Relaxed structures: P3121 Te(10-10) on P-3m1 La2O2Se(0001)

6 cells of Te(10-10) on 11 of La2O2Se(0001), with [2-423] along [5-4-10]; the film is strained by +0.5% and −1.3% in the plane and +1.0% along its normal. The learned potential PET-MAD placed the film on the substrate, for up to three pairs of terminations. DFT then relaxed up to 6 Å on each side of the interface, with the rest of the substrate held and the rest of the film rigid, and the same atoms of each slab alone.

The interface (La66O66Se33Te108), relaxed in r2SCAN+rVV10:
273
Lattice="-2.037 10.5846 0 -14.259 -3.5282 0 0 0 57.6" pbc="T T F"
O -14.261 -1.178 6.956
O -10.187 -1.178 6.956
O -6.113 -1.178 6.956
O -12.224 2.351 6.956
O -8.15 2.351 6.956
O -4.076 2.351 6.956
O -14.261 5.879 6.956
O -10.187 5.879 6.956
O -6.113 5.879 6.956
O -2.039 5.879 6.956
O -4.076 9.407 6.956
La -12.225 -2.352 7.5
La -14.262 1.176 7.5
La -10.188 1.176 7.5
La -6.114 1.176 7.5
La -2.04 1.176 7.5
La -12.225 4.704 7.5
La -8.151 4.704 7.5
La -4.077 4.704 7.5
La -10.188 8.232 7.5
La -6.114 8.232 7.5
La -2.04 8.232 7.5
Se -12.223 0.003 9.58
Se -8.149 0.003 9.58
Se -4.075 0.003 9.58
Se -0.001 0.003 9.58
Se -14.26 3.531 9.58
Se -10.186 3.531 9.58
Se -6.112 3.531 9.58
Se -2.038 3.531 9.58
Se -12.223 7.059 9.58
Se -8.149 7.059 9.58
Se -4.075 7.059 9.58
La -14.259 -1.176 11.654
La -10.185 -1.176 11.654
La -6.111 -1.176 11.654
La -12.222 2.352 11.654
La -8.148 2.352 11.654
La -4.074 2.352 11.654
La -14.259 5.88 11.654
La -10.185 5.88 11.654
La -6.111 5.88 11.654
La -2.037 5.88 11.654
La -4.074 9.408 11.654
O -12.222 -2.352 12.284
O -14.259 1.176 12.284
O -10.185 1.176 12.284
O -6.111 1.176 12.284
O -2.037 1.176 12.284
O -12.222 4.704 12.284
O -8.148 4.704 12.284
O -4.074 4.704 12.284
O -10.185 8.232 12.284
O -6.111 8.232 12.284
O -2.037 8.232 12.284
O -14.259 -1.176 14.054
O -10.185 -1.176 14.054
O -6.111 -1.176 14.054
O -12.222 2.352 14.054
O -8.148 2.352 14.054
O -4.074 2.352 14.054
O -14.259 5.88 14.054
O -10.185 5.88 14.054
O -6.111 5.88 14.054
O -2.037 5.88 14.054
O -4.074 9.408 14.054
La -12.222 -2.352 14.684
La -14.259 1.176 14.684
La -10.185 1.176 14.684
La -6.111 1.176 14.684
La -2.037 1.176 14.684
La -12.222 4.704 14.684
La -8.148 4.704 14.684
La -4.074 4.704 14.684
La -10.185 8.232 14.684
La -6.111 8.232 14.684
La -2.037 8.232 14.684
Se -12.222 0 16.745
Se -8.148 0 16.745
Se -4.074 0 16.745
Se 0 0 16.745
Se -14.259 3.528 16.745
Se -10.185 3.528 16.745
Se -6.111 3.528 16.745
Se -2.037 3.528 16.745
Se -12.222 7.056 16.745
Se -8.148 7.056 16.745
Se -4.074 7.056 16.745
La -14.259 -1.176 18.806
La -10.185 -1.176 18.806
La -6.111 -1.176 18.806
La -12.222 2.352 18.806
La -8.148 2.352 18.806
La -4.074 2.352 18.806
La -14.259 5.88 18.806
La -10.185 5.88 18.806
La -6.111 5.88 18.806
La -2.037 5.88 18.806
La -4.074 9.408 18.806
O -12.222 -2.352 19.436
O -14.259 1.176 19.436
O -10.185 1.176 19.436
O -6.111 1.176 19.436
O -2.037 1.176 19.436
O -12.222 4.704 19.436
O -8.148 4.704 19.436
O -4.074 4.704 19.436
O -10.185 8.232 19.436
O -6.111 8.232 19.436
O -2.037 8.232 19.436
O -14.259 -1.176 21.207
O -10.185 -1.176 21.207
O -6.111 -1.176 21.207
O -12.222 2.352 21.207
O -8.148 2.352 21.207
O -4.074 2.352 21.207
O -14.259 5.88 21.207
O -10.185 5.88 21.207
O -6.111 5.88 21.207
O -2.037 5.88 21.207
O -4.074 9.408 21.207
La -12.224 -2.35 21.837
La -14.261 1.175 21.837
La -10.187 1.18 21.837
La -6.101 1.178 21.831
La -2.037 1.175 21.842
La -12.219 4.702 21.835
La -8.15 4.703 21.843
La -4.072 4.707 21.838
La -10.177 8.228 21.831
La -6.113 8.23 21.844
La -2.038 8.235 21.839
Se -12.248 0.002 23.888
Se -8.102 0 23.866
Se -4.072 -0.005 23.908
Se -0.003 0.003 23.907
Se -14.259 3.529 23.902
Se -10.201 3.536 23.888
Se -6.085 3.522 23.893
Se -2.043 3.527 23.909
Se -12.207 7.06 23.885
Se -8.152 7.052 23.903
Se -4.067 7.053 23.906
La -10.12 -1.103 25.837
La -8.134 2.353 25.901
La -14.214 5.897 25.902
La -14.304 -1.169 25.993
La -6.101 -1.189 25.996
La -12.234 2.345 25.991
La -4.074 2.336 25.989
La -10.192 5.879 25.997
La -6.123 5.861 25.965
La -2.026 5.881 25.952
La -4.098 9.4 25.985
O -10.193 1.168 26.39
O -8.177 4.652 26.441
O -12.229 -2.317 26.502
O -2.038 1.138 26.48
O -14.274 1.153 26.488
O -6.078 1.173 26.514
O -12.224 4.706 26.48
O -4.059 4.718 26.534
O -6.11 8.172 26.47
O -10.163 8.255 26.483
O -2.026 8.265 26.522
Te -11.113 -2.273 28.753
Te -14.874 4.398 28.849
Te -2.327 4.037 28.922
Te -3.989 0.094 29.075
Te -9.2 2.61 29.186
Te -7.592 6.684 29.173
Te -11.748 1.604 29.749
Te -13.658 -2.698 29.861
Te -4.825 3.267 30.037
Te -10.138 5.744 29.984
Te -3.148 7.316 29.96
Te -6.524 -0.803 30.056
Te -14.667 -0.227 30.842
Te -12.989 3.888 30.906
Te -11.352 8.124 30.979
Te -4.169 9.789 30.995
Te -5.824 5.729 31.145
Te -7.522 1.633 31.193
Te -1.35 6.155 32.844
Te -13.912 6.748 32.842
Te -10.211 0.326 32.892
Te -3.05 2.066 32.862
Te -8.505 4.467 32.908
Te -6.806 8.559 32.895
Te -12.702 -0.566 33.902
Te -5.572 1.198 33.902
Te -11.004 3.55 33.902
Te -3.875 5.314 33.902
Te -9.307 7.667 33.902
Te -2.177 9.431 33.902
Te -8.407 -0.509 34.919
Te -1.277 1.255 34.919
Te -13.839 1.843 34.919
Te -6.71 3.607 34.919
Te -12.142 5.959 34.919
Te -5.012 7.723 34.919
Te -11.054 -1.764 36.764
Te -3.925 0 36.764
Te -9.357 2.352 36.764
Te -2.227 4.117 36.764
Te -14.789 4.705 36.764
Te -7.659 6.469 36.764
Te -13.55 -2.624 37.81
Te -6.421 -0.86 37.81
Te -11.853 1.492 37.81
Te -4.723 3.256 37.81
Te -10.155 5.609 37.81
Te -3.026 7.373 37.81
Te -14.688 -0.215 38.827
Te -7.558 1.549 38.827
Te -12.99 3.901 38.827
Te -5.861 5.665 38.827
Te -11.293 8.017 38.827
Te -4.163 9.781 38.827
Te -10.205 0.294 40.672
Te -3.076 2.058 40.672
Te -8.508 4.41 40.672
Te -1.378 6.175 40.672
Te -13.94 6.763 40.672
Te -6.81 8.527 40.672
Te -12.702 -0.566 41.718
Te -5.572 1.198 41.718
Te -11.004 3.55 41.718
Te -3.875 5.314 41.718
Te -9.307 7.667 41.718
Te -2.177 9.431 41.718
Te -8.407 -0.509 42.735
Te -1.277 1.255 42.735
Te -13.839 1.843 42.735
Te -6.71 3.607 42.735
Te -12.142 5.959 42.735
Te -5.012 7.723 42.735
Te -11.054 -1.764 44.58
Te -3.925 0 44.58
Te -9.357 2.352 44.58
Te -2.227 4.117 44.58
Te -14.789 4.705 44.58
Te -7.659 6.469 44.58
Te -13.55 -2.624 45.626
Te -6.421 -0.86 45.626
Te -11.853 1.492 45.626
Te -4.723 3.256 45.626
Te -10.155 5.609 45.626
Te -3.026 7.373 45.626
Te -14.728 -0.249 46.641
Te -7.598 1.515 46.641
Te -13.03 3.867 46.641
Te -5.901 5.631 46.641
Te -11.333 7.983 46.641
Te -4.203 9.747 46.641
Te -10.37 0.232 48.581
Te -3.241 1.996 48.581
Te -8.673 4.348 48.581
Te -1.544 6.112 48.581
Te -14.105 6.7 48.581
Te -6.976 8.464 48.581
Te -12.868 -0.625 49.68
Te -5.739 1.139 49.68
Te -11.171 3.491 49.68
Te -4.041 5.255 49.68
Te -9.473 7.607 49.68
Te -2.344 9.372 49.68
Te -8.64 -0.657 50.617
Te -1.51 1.107 50.617
Te -14.072 1.695 50.617
Te -6.942 3.459 50.617
Te -12.374 5.811 50.617
Te -5.245 7.575 50.617

The strained slab of P3121 Te(10-10) alone (Te108), relaxed in r2SCAN+rVV10:
108
Lattice="-2.037 10.5846 0 -14.259 -3.5282 0 0 0 35.84" pbc="T T F"
Te -10.976 -1.78 7.121
Te -3.847 -0.016 7.121
Te -9.279 2.336 7.121
Te -2.149 4.1 7.121
Te -14.711 4.689 7.121
Te -7.581 6.453 7.12
Te -13.485 -2.588 8.066
Te -6.356 -0.824 8.065
Te -11.788 1.529 8.066
Te -4.658 3.292 8.065
Te -10.09 5.645 8.065
Te -2.961 7.408 8.065
Te -14.623 -0.196 9.133
Te -7.494 1.568 9.133
Te -12.926 3.921 9.134
Te -5.796 5.684 9.133
Te -11.228 8.037 9.133
Te -4.099 9.801 9.133
Te -10.234 0.287 11.026
Te -3.105 2.051 11.026
Te -8.537 4.403 11.026
Te -1.407 6.167 11.026
Te -13.969 6.755 11.026
Te -6.839 8.519 11.026
Te -12.75 -0.576 12.056
Te -5.621 1.188 12.056
Te -11.053 3.54 12.056
Te -3.923 5.304 12.056
Te -9.355 7.656 12.056
Te -2.226 9.42 12.056
Te -8.456 -0.52 13.073
Te -1.326 1.244 13.073
Te -13.888 1.833 13.073
Te -6.758 3.597 13.073
Te -12.19 5.949 13.073
Te -5.061 7.713 13.073
Te -11.103 -1.774 14.918
Te -3.973 -0.01 14.918
Te -9.405 2.342 14.918
Te -2.276 4.106 14.918
Te -14.837 4.694 14.918
Te -7.708 6.458 14.918
Te -13.599 -2.634 15.964
Te -6.47 -0.87 15.964
Te -11.902 1.482 15.964
Te -4.772 3.246 15.964
Te -10.204 5.598 15.964
Te -3.075 7.362 15.964
Te -14.736 -0.226 16.981
Te -7.607 1.539 16.981
Te -13.039 3.891 16.981
Te -5.909 5.655 16.981
Te -11.341 8.007 16.981
Te -4.212 9.771 16.981
Te -10.254 0.284 18.826
Te -3.125 2.048 18.826
Te -8.557 4.4 18.826
Te -1.427 6.164 18.826
Te -13.989 6.752 18.826
Te -6.859 8.516 18.826
Te -12.75 -0.576 19.872
Te -5.621 1.188 19.872
Te -11.053 3.54 19.872
Te -3.923 5.304 19.872
Te -9.355 7.656 19.872
Te -2.226 9.42 19.872
Te -8.456 -0.52 20.889
Te -1.326 1.244 20.889
Te -13.888 1.833 20.889
Te -6.758 3.597 20.889
Te -12.19 5.949 20.889
Te -5.061 7.713 20.889
Te -11.103 -1.774 22.734
Te -3.973 -0.01 22.734
Te -9.405 2.342 22.734
Te -2.276 4.106 22.734
Te -14.837 4.694 22.734
Te -7.708 6.458 22.734
Te -13.599 -2.634 23.779
Te -6.47 -0.87 23.779
Te -11.902 1.482 23.779
Te -4.772 3.246 23.779
Te -10.204 5.598 23.779
Te -3.075 7.362 23.779
Te -14.776 -0.26 24.795
Te -7.647 1.504 24.795
Te -13.079 3.856 24.795
Te -5.949 5.62 24.795
Te -11.381 7.973 24.795
Te -4.252 9.737 24.795
Te -10.419 0.221 26.735
Te -3.29 1.985 26.735
Te -8.722 4.338 26.735
Te -1.592 6.102 26.735
Te -14.154 6.69 26.735
Te -7.024 8.454 26.735
Te -12.917 -0.636 27.834
Te -5.787 1.129 27.834
Te -11.22 3.481 27.834
Te -4.09 5.245 27.834
Te -9.522 7.597 27.834
Te -2.392 9.361 27.834
Te -8.688 -0.668 28.771
Te -1.559 1.096 28.771
Te -14.12 1.684 28.771
Te -6.991 3.448 28.771
Te -12.423 5.8 28.771
Te -5.293 7.565 28.771
